Relaxed crystal structures

Pb6MoO6(BO3)2 (Cmcm), relaxed in r2SCAN+rVV10:
{"group": "Cmcm", "cell": {"a": 18.364, "b": 6.279, "c": 11.717}, "sites": [["Pb", "8g", 0.2073, 0.2017, 0.25], ["Pb", "16h", 0.1042, 0.2621, 0.5918], ["Mo", "4c", 0, 0.2295, 0.25], ["B", "8e", 0.2466, 0, 0], ["O", "8e", 0.1709, 0, 0], ["O", "8f", 0, 0.0684, 0.1264], ["O", "8g", 0.0774, 0.4008, 0.25], ["O", "8g", 0.1465, 0.8728, 0.25], ["O", "16h", 0.2164, 0.4428, 0.5971]]}

Tl2MoO4 (P-3m1), relaxed in r2SCAN+rVV10:
{"group": "P-3m1", "cell": {"a": 6.095, "c": 8.267}, "sites": [["Tl", "1a", 0, 0, 0], ["Tl", "1b", 0, 0, 0.5], ["Tl", "2d", "1/3", "2/3", 0.8245], ["Mo", "2d", "1/3", "2/3", 0.3189], ["O", "2d", "1/3", "2/3", 0.5339], ["O", "6i", 0.1766, 0.8234, 0.2439]]}

Tl2MoO4 (C2), relaxed in r2SCAN+rVV10:
{"group": "C2", "cell": {"a": 10.301, "b": 6.392, "c": 7.919, "beta": 88.21}, "sites": [["Tl", "2a", 0, 0, 0], ["Tl", "2b", 0, -0.0565, 0.5], ["Tl", "4c", 0.3346, 0.9859, 0.8253], ["Mo", "4c", 0.3369, -0.0274, 0.3095], ["O", "4c", 0.295, 0.058, 0.5165], ["O", "4c", 0.1958, 0.8933, 0.2033], ["O", "4c", 0.4124, 0.1816, 0.1963], ["O", "4c", 0.453, 0.7683, 0.3058]]}

Tl2MoO4 (Pna21), relaxed in r2SCAN+rVV10:
{"group": "Pna2_1", "cell": {"a": 7.952, "b": 10.942, "c": 6.098}, "sites": [["Tl", "4a", 0.6665, 0.418, 0.27], ["Tl", "4a", 1.0073, 0.7252, 0.2693], ["Mo", "4a", 0.2008, 0.4213, 0.2633], ["O", "4a", 0.979, 0.4289, 0.2525], ["O", "4a", 0.2844, 0.5687, 0.3184], ["O", "4a", 0.2775, 0.3719, 1.005], ["O", "4a", 0.264, 0.3179, 0.4703]]}

Tl2MoO4 (P212121), relaxed in r2SCAN+rVV10:
{"group": "P2_12_12_1", "cell": {"a": 7.795, "b": 6.325, "c": 10.758}, "sites": [["Tl", "4a", 0.6773, 0.2692, 0.6675], ["Tl", "4a", 0.0088, 0.2259, 0.9845], ["Mo", "4a", 0.1949, 0.2598, 0.6682], ["O", "4a", 0.9923, 0.3521, 0.7191], ["O", "4a", 0.3202, 0.176, 0.7974], ["O", "4a", 0.1764, 1.0541, 0.5569], ["O", "4a", 0.2987, 0.4704, 0.5914]]}

La3MoO6(BO3) (P63), relaxed in r2SCAN+rVV10:
{"group": "P6_3", "cell": {"a": 8.781, "c": 5.455}, "sites": [["La", "6c", 0.3714, 0.0909, 0.22], ["Mo", "2b", "1/3", "2/3", 0.2297], ["B", "2a", 0, 0, 0.8523], ["O", "6c", 0.1749, 0.0435, 0.8474], ["O", "6c", 0.1644, 0.5032, 0.0044], ["O", "6c", 0.1531, 0.5146, 0.4574]]}

Tl3InMo2O8 (C2), relaxed in r2SCAN+rVV10:
{"group": "C2", "cell": {"a": 10.384, "b": 6.421, "c": 7.827, "beta": 88.5}, "sites": [["Tl", "2a", 0, 0, 0], ["In", "2b", 0, -0.0021, 0.5], ["Tl", "4c", 0.3318, 0.988, 0.8131], ["Mo", "4c", 0.336, -0.0172, 0.3011], ["O", "4c", 0.2769, 0.0842, 0.4975], ["O", "4c", 0.2054, 0.8869, 0.1825], ["O", "4c", 0.4135, 0.1802, 0.1792], ["O", "4c", 0.4552, 0.7845, 0.3236]]}

Tl3InMo2O8 (P1), relaxed in r2SCAN+rVV10:
{"group": "P1", "cell": {"a": 6.211, "b": 6.278, "c": 7.603, "alpha": 89.38, "beta": 89.37, "gamma": 61.53}, "sites": [["Tl", "1a", 0, 0, 0], ["In", "1a", -0.008, 0.0253, 0.4928], ["Tl", "1a", 0.3143, 0.3594, 0.781], ["Tl", "1a", 0.6985, 0.6106, 0.1692], ["Mo", "1a", 0.3455, 0.3052, 0.2622], ["Mo", "1a", 0.6621, 0.6654, 0.6856], ["O", "1a", 0.1158, 0.3268, 0.4131], ["O", "1a", 0.6061, 0.785, 0.4711], ["O", "1a", 0.4252, 0.059, 0.1188], ["O", "1a", 0.8547, 0.7609, 0.7911], ["O", "1a", 0.2326, 0.5606, 0.12], ["O", "1a", 0.3743, 0.778, 0.7933], ["O", "1a", 0.6044, 0.2867, 0.3718], ["O", "1a", 0.8046, 0.3409, 0.6991]]}

Tl2MoO4 (C2/m), relaxed in r2SCAN+rVV10:
{"group": "C2/m", "cell": {"a": 12.914, "b": 6.007, "c": 7.929, "beta": 121.07}, "sites": [["Tl", "4i", 0.5255, 0, 0.2404], ["Tl", "4i", 0.8552, 0, 0.2609], ["Mo", "4i", 0.1973, 0, 0.2301], ["O", "4i", 0.3572, 0, 0.3612], ["O", "4i", 0.1427, 0, 0.3936], ["O", "8j", 0.1488, 0.2424, 0.0804]]}

Tl2MoO4 (P-1), relaxed in r2SCAN+rVV10:
{"group": "P-1", "cell": {"a": 7.349, "b": 6.267, "c": 8.003, "alpha": 87.13, "beta": 116.96, "gamma": 57.56}, "sites": [["Tl", "2i", 0.0646, 0.4281, 0.2412], ["Tl", "2i", 0.7363, 0.0846, 0.2661], ["Mo", "2i", 0.4174, 0.7566, 0.2433], ["O", "2i", 0.7621, 0.5001, 0.3824], ["O", "2i", 0.3208, 0.8475, 0.4109], ["O", "2i", 0.3347, 0.052, 0.0927], ["O", "2i", 0.2735, 0.6295, 0.0842]]}

Tl4WMoO8 (P1), relaxed in r2SCAN+rVV10:
{"group": "P1", "cell": {"a": 6.073, "b": 6.082, "c": 7.924, "alpha": 88.54, "beta": 88.31, "gamma": 63.48}, "sites": [["Tl", "1a", 0, 0, 0], ["Tl", "1a", 0.0565, 0.9464, 0.4977], ["Tl", "1a", 0.3486, 0.3202, 0.8245], ["Tl", "1a", 0.68, 0.6501, 0.1735], ["Mo", "1a", 0.3632, 0.3105, 0.3086], ["W", "1a", 0.692, 0.6372, 0.6887], ["O", "1a", 0.2328, 0.3536, 0.5151], ["O", "1a", 0.6496, 0.7632, 0.4801], ["O", "1a", 0.3057, 0.0891, 0.2012], ["O", "1a", 0.9127, 0.6997, 0.7953], ["O", "1a", 0.2295, 0.5934, 0.1949], ["O", "1a", 0.4054, 0.7752, 0.8018], ["O", "1a", 0.6826, 0.2251, 0.307], ["O", "1a", 0.7792, 0.3159, 0.694]]}
